Relaxed point defects in Ti4Ni2P3 (Amm2)

Each is one defect in a periodic cell, named by the atoms that it adds and removes. Nearby atoms may have rearranged, and its site needn't be the most stable one. Unless it was free, the lattice is the bulk crystal's, which may come from another functional.

One interstitial H atom (HNi12P18Ti24), relaxed in r2SCAN with the lattice free:
55
Lattice="6.924 -0.0035 -6.3275 0.0001 -5.3838 9.4883 -0.0002 -0.0105 -18.9827" pbc="T T T"
Ti 5.188 -0.024 -23.16
P 3.448 -0.03 -21.49
P 6.909 -0.024 -21.454
Ni 5.177 -1.391 -20.807
Ti 6.914 -0.019 -18.999
P 5.213 -1.87 -18.508
H 3.446 -0.487 -17.307
Ti 1.721 -0.024 -16.823
Ti 5.172 -0.027 -16.823
Ti 3.448 -2.235 -16.586
Ti 6.907 -2.227 -16.585
P 5.178 -3.584 -15.32
P 6.909 -0.027 -15.128
Ni 1.725 -1.386 -14.474
Ni 5.173 -1.389 -14.474
Ti 3.449 -3.201 -13.428
Ti 6.91 -3.201 -13.422
Ti 6.909 -0.018 -12.671
Ti 3.45 -0.014 -12.648
P 1.722 -1.844 -12.151
P 5.178 -1.846 -12.151
Ni 1.727 -4.04 -11.313
Ni 5.169 -4.042 -11.313
Ti 1.714 -0.018 -10.496
Ti 5.183 -0.018 -10.497
Ti 3.449 -2.225 -10.253
Ti 6.906 -2.225 -10.256
Ti 3.446 -5.389 -9.546
P 1.712 -3.576 -8.99
P 5.18 -3.58 -8.992
P 3.449 -0.018 -8.804
P 6.913 -0.015 -8.803
Ni 1.716 -1.386 -8.147
Ni 5.181 -1.385 -8.147
Ti 3.448 -3.178 -7.089
Ti 6.898 -3.206 -7.098
Ti 3.449 -0.021 -6.347
Ti 6.908 -0.01 -6.347
P 1.713 -1.841 -5.826
P 5.181 -1.839 -5.825
P 3.449 -5.366 -5.573
Ni 1.701 -4.028 -4.98
Ni 5.197 -4.027 -4.979
Ti 1.712 -0.016 -4.179
Ti 3.449 -2.228 -3.937
Ti 6.918 -2.216 -3.927
P 1.716 -3.574 -2.659
P 5.183 -3.572 -2.659
Ni 1.72 -1.383 -1.825
Ti 3.448 -3.19 -0.756
P 1.684 -1.86 0.475
Ni 1.718 -4.036 1.345
Ni 5.18 -4.035 1.345
P 1.721 -3.575 3.661
Ti 0 -3.194 5.557

One interstitial C atom (CNi16P24Ti32), relaxed in r2SCAN with the lattice free:
73
Lattice="6.9868 0 6.323 6.9868 0 -6.323 0 10.7356 0" pbc="T T T"
Ti 6.989 10.733 -6.279
P 6.989 5.365 -5.638
Ti 5.01 10.733 -4.183
C 6.989 10.733 -4.207
Ti 8.968 10.733 -4.183
Ti 6.989 2.137 -3.962
Ti 6.989 8.594 -3.962
Ti 6.989 5.365 -3.187
P 5.248 3.539 -2.677
P 8.73 3.539 -2.677
P 5.248 7.191 -2.677
P 8.73 7.191 -2.677
P 3.43 10.733 -2.429
P 6.989 10.733 -2.418
P 10.548 10.733 -2.429
Ni 5.247 1.34 -1.837
Ni 8.731 1.34 -1.837
Ni 5.247 9.391 -1.837
Ni 8.731 9.391 -1.837
Ti 1.749 5.365 -0.996
Ti 5.255 5.365 -1.016
Ti 8.723 5.365 -1.016
Ti 12.229 5.365 -0.996
Ti 3.516 3.174 -0.777
Ti 6.989 3.159 -0.78
Ti 10.462 3.174 -0.777
Ti 3.516 7.556 -0.777
Ti 6.989 7.571 -0.78
Ti 10.462 7.556 -0.777
Ti 3.536 10.733 -0.026
Ti 6.989 10.733 0.006
Ti 10.442 10.733 -0.026
P 5.257 1.827 0.503
P 8.721 1.827 0.503
P 1.819 1.851 0.476
P 12.159 1.851 0.476
P 1.819 8.88 0.476
P 5.257 8.904 0.503
P 8.721 8.904 0.503
P 12.159 8.88 0.476
P 3.504 5.365 0.678
P 6.989 5.365 0.68
P 10.474 5.365 0.678
Ni 1.75 4.002 1.345
Ni 5.251 4.013 1.344
Ni 8.727 4.013 1.344
Ni 12.228 4.002 1.345
Ni 1.75 6.728 1.345
Ni 5.251 6.718 1.344
Ni 8.727 6.718 1.344
Ni 12.228 6.728 1.345
Ti 5.262 10.733 2.158
Ti 8.716 10.733 2.158
Ti 3.529 2.222 2.397
Ti 6.989 2.208 2.401
Ti 10.449 2.222 2.397
Ti 3.529 8.508 2.397
Ti 6.989 8.523 2.401
Ti 10.449 8.508 2.397
Ti 3.493 5.365 3.141
Ti 6.989 5.365 3.149
Ti 10.485 5.365 3.141
P 5.253 3.555 3.675
P 8.725 3.555 3.675
P 5.253 7.175 3.675
P 8.725 7.175 3.675
P 6.989 10.733 3.857
Ni 5.269 1.37 4.519
Ni 8.709 1.37 4.519
Ni 5.269 9.361 4.519
Ni 8.709 9.361 4.519
Ti 6.989 3.157 5.591
Ti 6.989 7.573 5.591

One interstitial N atom (NNi16P24Ti32), relaxed in r2SCAN with the lattice free:
73
Lattice="6.9796 0 6.3203 6.9796 0 -6.3203 0 10.7377 0" pbc="T T T"
Ti 6.982 10.735 -6.28
P 6.982 5.366 -5.64
Ti 5.034 10.735 -4.183
N 6.982 10.735 -4.202
Ti 8.93 10.735 -4.183
Ti 6.982 2.13 -3.951
Ti 6.982 8.602 -3.951
Ti 6.982 5.366 -3.187
P 5.245 3.54 -2.678
P 8.719 3.54 -2.678
P 5.245 7.192 -2.678
P 8.719 7.192 -2.678
P 3.432 10.735 -2.437
P 6.982 10.735 -2.386
P 10.532 10.735 -2.437
Ni 5.258 1.335 -1.848
Ni 8.705 1.335 -1.848
Ni 5.258 9.398 -1.848
Ni 8.705 9.398 -1.848
Ti 1.748 5.366 -0.998
Ti 5.249 5.366 -1.017
Ti 8.714 5.366 -1.017
Ti 12.216 5.366 -0.998
Ti 3.515 3.174 -0.775
Ti 6.982 3.163 -0.776
Ti 10.449 3.174 -0.775
Ti 3.515 7.559 -0.775
Ti 6.982 7.57 -0.776
Ti 10.449 7.559 -0.775
Ti 3.533 10.735 -0.028
Ti 6.982 10.735 0.024
Ti 10.43 10.735 -0.028
P 1.815 1.849 0.475
P 5.251 1.828 0.504
P 8.713 1.828 0.504
P 12.149 1.849 0.475
P 1.815 8.884 0.475
P 5.251 8.905 0.504
P 8.713 8.905 0.504
P 12.149 8.884 0.475
P 3.498 5.366 0.678
P 6.982 5.366 0.68
P 10.465 5.366 0.678
Ni 1.744 3.999 1.344
Ni 5.245 4.012 1.342
Ni 8.719 4.012 1.342
Ni 12.219 3.999 1.344
Ni 1.744 6.733 1.344
Ni 5.245 6.72 1.342
Ni 8.719 6.72 1.342
Ni 12.219 6.733 1.344
Ti 5.256 10.735 2.158
Ti 8.708 10.735 2.158
Ti 3.522 2.217 2.399
Ti 6.982 2.209 2.405
Ti 10.442 2.217 2.399
Ti 3.522 8.516 2.399
Ti 6.982 8.523 2.405
Ti 10.442 8.516 2.399
Ti 3.489 5.366 3.14
Ti 6.982 5.366 3.147
Ti 10.474 5.366 3.14
P 5.246 3.555 3.672
P 8.717 3.555 3.672
P 5.246 7.178 3.672
P 8.717 7.178 3.672
P 6.982 10.735 3.855
Ni 5.262 1.368 4.518
Ni 8.701 1.368 4.518
Ni 5.262 9.365 4.519
Ni 8.701 9.365 4.518
Ti 6.982 3.159 5.59
Ti 6.982 7.573 5.59

One interstitial S atom (Ni16P24STi32), relaxed in r2SCAN with the lattice free:
73
Lattice="6.9585 -0.0016 6.2886 6.9585 0.0016 -6.2886 0 10.971 -0.0028" pbc="T T T"
Ti 6.961 0.026 -6.265
P 6.961 5.51 -5.554
Ti 6.961 2.495 -4.083
Ti 6.961 8.515 -4.115
Ti 5.328 0.019 -4.013
Ti 8.593 0.019 -4.013
Ti 6.961 5.51 -3.138
P 5.149 3.743 -2.657
P 8.772 3.743 -2.657
P 5.148 7.272 -2.653
P 8.773 7.272 -2.653
P 3.469 0.022 -2.444
P 10.452 0.022 -2.444
S 6.961 1.122 -2.329
P 6.961 9.851 -2.305
Ni 4.964 1.596 -1.741
Ni 8.957 1.596 -1.741
Ni 4.96 9.42 -1.743
Ni 8.961 9.42 -1.743
Ti 1.714 5.504 -0.981
Ti 5.218 5.505 -0.975
Ti 8.703 5.505 -0.975
Ti 12.207 5.504 -0.981
Ti 6.961 3.275 -0.771
Ti 6.961 7.733 -0.76
Ti 3.44 3.306 -0.713
Ti 10.481 3.306 -0.713
Ti 3.438 7.697 -0.711
Ti 10.483 7.697 -0.711
Ti 6.961 0.015 -0.129
Ti 3.473 0.023 0.023
Ti 10.448 0.023 0.023
P 1.762 1.849 0.525
P 12.16 1.849 0.525
P 5.195 1.897 0.544
P 8.726 1.897 0.544
P 5.192 9.113 0.541
P 8.73 9.113 0.541
P 1.767 9.166 0.514
P 12.154 9.166 0.514
P 3.505 5.501 0.7
P 6.961 5.504 0.7
P 10.416 5.501 0.7
Ni 1.78 4.132 1.335
Ni 5.24 4.096 1.349
Ni 8.681 4.096 1.349
Ni 12.142 4.132 1.335
Ni 1.788 6.87 1.339
Ni 12.133 6.87 1.339
Ni 5.239 6.91 1.35
Ni 8.682 6.91 1.35
Ti 5.229 0.019 2.147
Ti 8.693 0.019 2.147
Ti 3.509 2.267 2.398
Ti 6.961 2.254 2.381
Ti 10.412 2.267 2.398
Ti 3.508 8.742 2.395
Ti 10.413 8.742 2.395
Ti 6.961 8.757 2.375
Ti 3.54 5.504 3.141
Ti 6.961 5.503 3.146
Ti 10.382 5.504 3.141
P 5.238 3.655 3.663
P 8.683 3.655 3.663
P 5.239 7.353 3.661
P 8.683 7.353 3.661
P 6.961 0.019 3.848
Ni 5.236 1.421 4.506
Ni 8.685 1.421 4.506
Ni 5.237 9.587 4.501
Ni 8.685 9.587 4.501
Ti 6.961 3.262 5.536
Ti 6.961 7.746 5.536

One interstitial O atom (Ni16OP24Ti32), relaxed in r2SCAN with the lattice free:
73
Lattice="6.9718 0 6.3628 6.9718 0 -6.3628 0 10.7129 0" pbc="T T T"
P 6.974 5.35 -5.676
O 6.974 10.707 -4.599
Ti 5.091 10.707 -4.188
Ti 8.857 10.707 -4.188
Ti 6.974 2.071 -3.959
Ti 6.974 8.63 -3.959
Ti 6.974 5.35 -3.209
P 5.248 3.526 -2.686
P 8.7 3.526 -2.686
P 5.248 7.175 -2.686
P 8.7 7.175 -2.686
P 3.452 10.707 -2.457
P 10.495 10.707 -2.457
P 6.974 10.707 -2.208
Ni 5.213 1.35 -1.827
Ni 8.735 1.35 -1.827
Ni 5.213 9.351 -1.827
Ni 8.735 9.351 -1.827
Ti 1.743 5.35 -1.003
Ti 5.245 5.35 -1.015
Ti 8.703 5.35 -1.015
Ti 12.204 5.35 -1.003
Ti 6.974 3.147 -0.774
Ti 3.505 3.169 -0.779
Ti 10.443 3.169 -0.779
Ti 3.505 7.532 -0.779
Ti 10.443 7.532 -0.779
Ti 6.974 7.554 -0.774
Ti 3.502 10.707 -0.022
Ti 10.446 10.707 -0.022
Ti 6.974 10.707 0.092
P 5.23 1.826 0.522
P 8.718 1.826 0.522
P 1.81 1.853 0.461
P 12.137 1.853 0.461
P 1.81 8.848 0.461
P 12.137 8.848 0.461
P 5.23 8.875 0.522
P 8.718 8.875 0.522
P 3.488 5.35 0.687
P 6.974 5.35 0.694
P 10.46 5.35 0.687
Ni 1.731 3.987 1.361
Ni 5.231 4.004 1.359
Ni 8.717 4.004 1.359
Ni 12.217 3.987 1.361
Ni 1.731 6.714 1.361
Ni 5.231 6.697 1.359
Ni 8.717 6.697 1.359
Ni 12.217 6.714 1.361
Ti 5.197 10.707 2.172
Ti 8.751 10.707 2.172
Ti 3.493 2.207 2.418
Ti 6.974 2.205 2.412
Ti 10.455 2.207 2.418
Ti 3.493 8.494 2.418
Ti 6.974 8.496 2.412
Ti 10.455 8.494 2.418
Ti 3.478 5.35 3.162
Ti 6.974 5.35 3.167
Ti 10.47 5.35 3.162
P 5.233 3.542 3.692
P 8.715 3.542 3.692
P 5.233 7.159 3.692
P 8.715 7.159 3.692
P 6.974 10.707 3.782
Ni 5.253 1.356 4.524
Ni 8.695 1.356 4.524
Ni 5.253 9.345 4.524
Ni 8.695 9.345 4.524
Ti 6.974 3.147 5.613
Ti 6.974 7.553 5.613
Ti 6.974 10.707 6.233
